Relaxed structures: Pnma GeSe(001) on F-43m GaP(110)

1 cell of GeSe(001) on 2 of GaP(110), with [010] along [1-10]; the film is strained by +1.5% and −0.3% in the plane and −0.9% along its normal. The learned potential PET-MAD placed the film on the substrate, for up to three pairs of terminations. DFT then relaxed up to 6 Å on each side of the interface, with the rest of the substrate held and the rest of the film rigid, and the same atoms of each slab alone.

The strained slab of Pnma GeSe(001) alone (20 Ge and 20 Se atoms), relaxed in r2SCAN+rVV10:
40
Lattice="3.8427 0 0 0 10.8689 0 0 0 36" pbc="T T F"
Ge 3.123 3.345 6.538
Se 3.122 5.569 7.784
Se 1.201 2.364 7.92
Ge 1.202 10.659 8.329
Ge 1.201 5.198 9.478
Se 3.123 0.049 10.005
Se 1.201 7.685 10.039
Ge 3.122 2.595 10.61
Ge 3.122 7.939 11.743
Se 1.201 2.272 12.289
Se 3.123 5.459 12.38
Ge 1.203 10.651 12.851
Ge 1.202 5.215 14.083
Se 3.121 0.028 14.551
Se 1.201 7.701 14.657
Ge 3.119 2.507 15.112
Ge 3.121 7.944 16.351
Se 1.201 2.265 16.81
Se 3.123 5.459 16.911
Ge 1.203 10.651 17.381
Ge 1.202 5.215 18.613
Se 3.121 0.028 19.082
Se 1.201 7.701 19.187
Ge 3.119 2.507 19.643
Ge 3.121 7.944 20.882
Se 1.201 2.265 21.341
Se 3.123 5.459 21.441
Ge 1.203 10.651 21.912
Ge 1.202 5.215 23.144
Se 3.121 0.028 23.612
Se 1.201 7.701 23.718
Ge 3.116 2.5 24.252
Ge 3.122 8.021 25.388
Se 1.196 2.245 25.932
Se 3.127 5.504 26.019
Ge 1.196 10.641 26.558
Ge 1.204 5.222 27.675
Se 1.203 7.78 28.146
Se 3.118 0.144 28.227
Ge 3.123 8.798 29.495
